Relaxed surfaces of ScTa3N4 (P-3m1)

Miller indices refer to the conventional cell with roughly a = 3.0 Å, c = 10.7 Å. A slab's termination, or an adsorbate's site, needn't be the most stable one. Unless it was free, the lattice is the bulk crystal's, which may come from another functional.

A (10-10) slab (16 N, 4 Sc and 12 Ta atoms), relaxed in r2SCAN with the first 16 atoms held:
32
Lattice="3.0029 0 0 0 10.928 0 0 0 26.169" pbc="T T F"
Ta 1.501 2.668 10.917
N 1.501 6.898 10.917
N 1.501 9.593 10.917
Sc 0 0 11.784
Ta 0 5.464 11.784
N 1.501 1.335 12.651
N 1.501 4.03 12.651
Ta 1.501 8.26 12.651
Ta 0 2.668 13.518
N 0 6.898 13.518
N 0 9.593 13.518
Sc 1.501 0 14.385
Ta 1.501 5.464 14.385
N 0 1.335 15.252
N 0 4.03 15.252
Ta 0 8.26 15.252
Ta 1.501 8.027 7.714
N 0 9.45 8.257
N 0 6.682 8.406
Sc 1.501 10.833 9.143
Ta 1.501 5.412 9.47
N 0 1.262 10.039
N 0 3.965 9.991
Ta 0 8.222 10.128
Ta 1.501 2.706 16.041
N 1.501 9.666 16.13
N 1.501 6.963 16.178
Ta 0 5.516 16.699
Sc 0 0.095 17.026
N 1.501 4.246 17.763
N 1.501 1.478 17.912
Ta 0 2.901 18.455

A (01-11) slab (40 N, 10 Sc and 30 Ta atoms), relaxed in r2SCAN with the first 26 atoms held:
80
Lattice="3.0029 0 0 0 22.4664 0 0 0 27.5495" pbc="T T F"
N 0 2.101 11.779
N 1.501 13.334 11.779
Ta 1.501 3.599 12.314
Ta 0 14.832 12.314
Ta 0 6.52 12.51
Ta 1.501 17.753 12.51
Ta 1.501 9.441 12.706
Ta 0 20.674 12.706
N 0 10.938 13.24
N 1.501 22.171 13.24
N 1.501 5.325 13.685
N 0 16.558 13.685
Sc 0 1.204 13.775
Sc 1.501 12.437 13.775
N 0 8.317 13.864
N 1.501 19.55 13.864
N 1.501 2.703 14.309
N 0 13.936 14.309
Ta 0 4.201 14.844
Ta 1.501 15.434 14.844
Ta 1.501 7.122 15.04
Ta 0 18.355 15.04
Ta 0 10.043 15.236
Ta 1.501 21.276 15.236
N 0 0.307 15.77
N 1.501 11.54 15.77
Ta 0 5.362 7.74
Ta 0 19.312 7.85
Ta 1.501 8.068 7.86
N 0 9.619 8.05
N 1.501 20.807 8.142
N 1.501 4.005 8.531
Sc 1.501 11.112 8.625
Sc 0 22.334 8.677
N 0 15.306 8.753
N 1.501 18.14 8.78
N 0 7.109 8.987
N 1.501 1.388 9.209
N 0 12.646 9.191
Ta 0 2.937 9.689
Ta 1.501 14.159 9.72
Ta 0 16.927 9.694
Ta 1.501 5.838 9.901
Ta 0 8.831 10.227
Ta 1.501 19.968 10.234
N 1.501 10.332 10.664
N 0 21.507 10.674
N 0 4.71 11.139
N 1.501 16.034 11.084
Sc 1.501 0.588 11.228
Sc 0 11.818 11.215
N 1.501 7.667 11.356
N 0 18.856 11.368
N 0 6.018 16.182
N 1.501 17.207 16.194
Sc 1.501 1.82 16.322
Sc 0 13.056 16.335
N 0 20.165 16.41
N 1.501 8.84 16.466
N 0 3.367 16.875
N 1.501 14.542 16.885
Ta 1.501 4.907 17.316
Ta 0 16.044 17.323
Ta 1.501 19.036 17.649
Ta 1.501 10.715 17.83
Ta 0 7.948 17.855
Ta 0 21.937 17.86
N 1.501 1.02 18.34
N 0 12.229 18.358
N 0 17.765 18.562
N 1.501 6.734 18.769
N 0 9.568 18.796
Sc 0 2.541 18.872
Sc 1.501 13.763 18.925
N 1.501 20.869 19.018
N 1.501 4.067 19.407
N 0 15.255 19.499
Ta 0 5.563 19.7
Ta 1.501 16.807 19.689
Ta 0 19.513 19.81

A (01-12) slab (20 N, 5 Sc and 15 Ta atoms), relaxed in r2SCAN with the first 15 atoms held:
40
Lattice="3.0029 0 0 0 12.1026 0 0 0 26.1108" pbc="T T F"
N 0 11.642 10.988
Sc 1.501 1.118 11.197
Ta 0 7.169 11.197
N 0 2.695 11.406
Ta 1.501 4.271 11.616
N 0 9.209 12.146
N 1.501 6.246 12.597
Ta 0 11.184 13.126
N 1.501 0.657 13.336
Sc 0 2.235 13.545
Ta 1.501 8.286 13.545
N 1.501 3.813 13.755
Ta 0 5.389 13.965
N 1.501 10.327 14.494
N 0 7.364 14.945
N 0 6.829 7.759
N 1.501 4.005 8.057
Ta 1.501 5.834 8.575
Ta 0 8.796 8.634
N 1.501 10.336 8.566
Sc 0 11.974 8.826
N 1.501 1.473 9.03
Ta 0 3.086 9.218
N 1.501 7.967 9.896
N 0 5.196 10.189
Ta 1.501 10.036 10.819
Ta 1.501 0.23 15.471
N 0 1.823 15.702
Sc 1.501 3.386 15.943
Ta 0 9.501 15.997
N 0 4.946 16.18
Ta 1.501 6.507 16.286
N 0 11.55 16.839
N 1.501 8.496 17.165
Ta 0 1.379 17.777
Ta 1.501 10.542 18.093
N 1.501 2.944 18.15
Sc 0 4.563 18.348
Ta 0 7.759 18.428
N 1.501 6.204 18.573

A (10-11) slab (40 N, 10 Sc and 30 Ta atoms), relaxed in r2SCAN with the first 26 atoms held:
80
Lattice="6.0057 0 0 1.5014 11.2332 0 0 0 27.5495" pbc="T T F"
N 3.003 3.117 11.756
N 6.006 3.117 11.756
Ta 1.501 1.592 12.284
Ta 4.504 1.592 12.284
Sc 1.501 10.029 12.51
Sc 4.504 10.029 12.51
Ta 3.003 7.233 12.736
Ta 6.006 7.233 12.736
N 1.501 5.708 13.264
N 4.504 5.708 13.264
N 3.003 11.127 13.662
N 6.006 11.127 13.662
Ta 3.003 4.111 13.775
Ta 6.006 4.111 13.775
N 1.501 8.329 13.887
N 4.504 8.329 13.887
N 1.501 2.515 14.286
N 4.504 2.515 14.286
Ta 3.003 0.99 14.814
Ta 6.006 0.99 14.814
Sc 3.003 9.427 15.04
Sc 6.006 9.427 15.04
Ta 1.501 6.631 15.265
Ta 4.504 6.631 15.265
N 3.003 5.106 15.793
N 6.006 5.106 15.793
Sc 6.007 0.147 7.508
Ta 3.017 8.159 7.845
Ta 5.99 8.158 7.845
N 1.501 6.71 8.246
N 4.505 6.681 8.221
N 1.423 1.078 8.604
N 4.585 1.076 8.604
N 4.504 9.354 8.742
N 1.502 9.503 8.717
Ta 3.005 5.245 8.976
Ta 6.006 5.24 8.975
N 1.511 3.711 9.131
N 4.496 3.71 9.116
Ta 3.005 2.159 9.636
Ta 6.006 2.201 9.726
Sc 3.041 10.594 9.869
Sc 5.969 10.593 9.869
Ta 1.5 7.838 10.245
Ta 4.504 7.76 10.296
N 2.979 6.33 10.795
N 6.028 6.33 10.795
N 3.003 0.497 11.081
N 6.006 0.497 11.112
Ta 1.505 4.713 11.19
Ta 4.502 4.719 11.186
N 3.01 8.938 11.36
N 5.998 8.938 11.361
N 1.494 10.519 16.189
N 4.512 10.518 16.189
Ta 1.498 3.51 16.36
Ta 4.507 3.504 16.363
N 3.003 7.726 16.438
N 6.005 7.726 16.469
N 2.98 1.893 16.755
N 6.029 1.893 16.754
Ta 1.502 0.385 17.304
Ta 4.504 0.463 17.254
Sc 1.463 8.862 17.681
Sc 4.541 8.863 17.681
Ta 3.003 6.022 17.824
Ta 6.004 6.064 17.913
N 1.492 4.512 18.419
N 4.512 4.513 18.434
Ta 3.003 2.983 18.575
Ta 6.004 2.978 18.574
N 3.002 9.953 18.832
N 6.006 10.102 18.807
N 1.58 7.145 18.946
N 4.424 7.146 18.945
N 1.502 1.513 19.304
N 4.503 1.542 19.328
Ta 3.018 0.065 19.705
Ta 5.991 0.064 19.704
Sc 3.002 8.076 20.041

A (01-13) slab (40 N, 10 Sc and 30 Ta atoms), relaxed in r2SCAN with the first 26 atoms held:
80
Lattice="3.0029 0 0 0 26.8542 0 0 0 25.4826" pbc="T T F"
Ta 1.501 10.249 10.764
Ta 0 23.676 10.764
N 0 5.294 11.106
N 1.501 18.721 11.106
Ta 0 7.469 11.683
Ta 1.501 20.896 11.683
N 0 9.644 12.261
N 1.501 23.071 12.261
Ta 1.501 4.69 12.602
Ta 0 18.117 12.602
Sc 1.501 1.511 12.741
N 0 3.101 12.671
Sc 0 14.938 12.741
N 1.501 16.528 12.671
N 1.501 13.348 12.811
N 0 26.775 12.811
Ta 0 11.76 12.88
Ta 1.501 25.187 12.88
N 1.501 6.805 13.222
N 0 20.232 13.222
Ta 1.501 8.98 13.8
Ta 0 22.407 13.8
N 1.501 11.155 14.377
N 0 24.582 14.377
Ta 0 6.201 14.719
Ta 1.501 19.628 14.719
Ta 0 4.663 7.704
N 0 6.68 8.039
N 0 0.009 8.336
N 1.501 13.423 8.346
Ta 1.501 1.614 8.433
Sc 0 11.785 8.422
N 1.501 19.894 8.42
Sc 1.501 25.234 8.425
N 1.501 10.114 8.469
Ta 0 15 8.501
N 0 23.534 8.507
Ta 0 8.583 8.816
N 0 17.084 8.911
Ta 1.501 22.019 8.88
N 1.501 3.714 8.995
Ta 0 18.999 9.347
Ta 1.501 5.952 9.498
N 1.501 8.09 10.218
N 0 21.476 10.264
N 1.501 1.553 10.54
Ta 0 3.165 10.49
Ta 1.501 16.59 10.482
N 0 11.8 10.622
Sc 1.501 13.362 10.594
N 0 14.968 10.551
N 1.501 25.235 10.608
Sc 0 26.814 10.582
N 1.501 1.469 14.943
Sc 0 3.062 14.9
N 1.501 4.642 14.874
N 0 14.908 14.932
Sc 1.501 16.514 14.889
N 0 18.076 14.861
Ta 1.501 13.286 15.001
Ta 0 26.711 14.992
N 0 8.4 15.219
N 1.501 21.786 15.265
Ta 1.501 23.924 15.985
Ta 0 10.877 16.136
N 1.501 26.162 16.488
Ta 1.501 7.857 16.602
N 0 12.792 16.572
Ta 0 21.294 16.667
N 0 6.342 16.976
Ta 0 14.876 16.982
N 1.501 19.762 17.014
Ta 1.501 1.409 17.05
N 0 3.013 17.146
Sc 1.501 4.642 17.058
N 1.501 9.982 17.063
N 1.501 16.454 17.136
Sc 0 18.091 17.061
N 0 23.196 17.443
Ta 0 25.214 17.779
